Relaxed structures: Pm-3m CsCl(110) on Fddd Ag2SeO4(011)

2 cells of CsCl(110) on 1 of Ag2SeO4(011), with [1-10] along [100]; the film is strained by +2.9% and +1.3% in the plane and −1.4% along its normal. The learned potential PET-MAD placed the film on the substrate, for up to three pairs of terminations. DFT then relaxed up to 6 Å on each side of the interface, with the rest of the substrate held and the rest of the film rigid, and the same atoms of each slab alone.

The interface (24 Ag, 14 Cl, 14 Cs, 48 O and 12 Se atoms), relaxed in r2SCAN+rVV10:
112
Lattice="5.9573 0 0 0 8.2914 0 0 0 56" pbc="T T F"
O 0.469 3.708 6.887
O 0.989 7.856 6.886
Ag 2.938 0.35 7.397
Ag 4.484 4.503 7.403
O 2.476 5.207 7.948
O 4.939 1.056 7.959
Se 1.495 3.872 8.16
Se 5.93 8.019 8.167
O 2.473 2.545 8.315
O 4.957 6.689 8.334
O 0.647 4.029 9.587
O 0.832 8.184 9.587
Ag 4.545 2.665 9.684
Ag 2.879 6.81 9.684
Ag 1.508 1.816 10.747
Ag 5.94 5.958 10.748
O 3.529 0.468 10.894
O 3.917 4.615 10.894
O 5.404 1.95 12.084
O 2.043 6.096 12.084
Se 4.468 0.583 12.259
Se 2.979 4.729 12.259
O 2.043 3.361 12.434
O 5.404 7.507 12.434
O 3.532 0.706 13.632
O 3.914 4.852 13.632
Ag 0 3.542 13.734
Ag 1.489 7.688 13.734
Ag 2.979 2.66 14.832
Ag 4.468 6.806 14.832
O 0.936 1.351 14.934
O 0.554 5.497 14.934
O 5.022 2.841 16.133
O 2.425 6.987 16.133
Se 0 1.474 16.308
Se 1.489 5.619 16.308
O 5.022 0.106 16.483
O 2.425 4.252 16.483
O 0.936 1.597 17.681
O 0.554 5.742 17.681
Ag 2.979 0.287 17.783
Ag 4.468 4.433 17.783
Ag 1.489 3.551 18.881
Ag 0 7.697 18.881
O 3.532 2.241 18.983
O 3.914 6.387 18.983
O 5.404 3.732 20.181
O 2.043 7.878 20.181
Se 4.468 2.364 20.356
Se 2.979 6.51 20.356
O 5.404 0.997 20.531
O 2.043 5.143 20.531
O 3.532 2.487 21.73
O 3.914 6.633 21.73
Ag 1.489 1.178 21.832
Ag 0 5.324 21.832
Ag 4.468 0.296 22.93
Ag 2.979 4.441 22.93
O 0.936 3.132 23.032
O 0.554 7.278 23.032
O 2.425 0.477 24.23
O 5.022 4.623 24.23
Se 0 3.255 24.405
Se 1.489 7.401 24.405
O 5.022 1.888 24.58
O 2.425 6.033 24.58
Ag 2.993 2.148 25.844
O 0.934 3.374 25.772
Ag 4.452 6.299 25.844
O 0.556 7.519 25.772
O 3.943 0.043 27.018
Ag 0.133 1.182 27.024
O 3.524 4.178 27.016
Ag 1.385 5.327 27.02
Se 3.067 0.084 28.425
O 2.099 1.433 28.395
Se 4.402 4.228 28.422
O 5.371 5.576 28.381
O 5.325 2.855 28.545
O 2.143 7.002 28.537
Ag 1.294 3.511 29.59
Ag 0.218 7.647 29.591
O 4.056 0.151 29.74
O 3.414 4.305 29.738
Cs 3.841 2.178 31.914
Cs 3.636 6.322 31.922
Cl 0.796 0.121 31.977
Cl 0.723 4.27 31.979
Cl 3.743 0.11 34.812
Cs 0.787 2.183 34.815
Cl 3.739 4.255 34.812
Cs 0.738 6.329 34.817
Cl 0.763 0.108 37.65
Cs 3.742 2.18 37.65
Cl 0.763 4.253 37.65
Cs 3.742 6.326 37.65
Cl 3.742 0.108 40.502
Cs 0.763 2.18 40.502
Cl 3.742 4.253 40.502
Cs 0.763 6.326 40.502
Cl 0.763 0.108 43.354
Cs 3.742 2.18 43.354
Cl 0.763 4.253 43.354
Cs 3.742 6.326 43.354
Cl 3.734 0.104 46.223
Cs 0.775 2.189 46.217
Cl 3.734 4.249 46.223
Cs 0.775 6.335 46.217
Cl 0.759 0.105 49.05
Cl 0.759 4.25 49.05
Cs 3.741 2.18 49.058
Cs 3.741 6.326 49.058

The strained slab of Pm-3m CsCl(110) alone (14 Cl and 14 Cs atoms), relaxed in r2SCAN+rVV10:
28
Lattice="5.9573 0 0 0 8.2914 0 0 0 30.24" pbc="T T F"
Cl 0.761 0.098 6.58
Cs 3.746 2.172 6.558
Cl 0.761 4.243 6.58
Cs 3.746 6.318 6.558
Cl 3.747 0.097 9.387
Cs 0.77 2.17 9.407
Cl 3.747 4.243 9.387
Cs 0.77 6.315 9.407
Cl 0.772 0.096 12.274
Cs 3.751 2.169 12.274
Cl 0.772 4.242 12.274
Cs 3.751 6.315 12.274
Cl 3.751 0.096 15.126
Cs 0.772 2.169 15.126
Cl 3.751 4.242 15.126
Cs 0.772 6.315 15.126
Cl 0.772 0.096 17.978
Cs 3.751 2.169 17.978
Cl 0.772 4.242 17.978
Cs 3.751 6.315 17.978
Cl 3.743 0.092 20.847
Cs 0.784 2.178 20.841
Cl 3.743 4.238 20.847
Cs 0.784 6.323 20.841
Cl 0.768 0.093 23.674
Cs 3.75 2.169 23.683
Cl 0.768 4.239 23.674
Cs 3.75 6.315 23.683
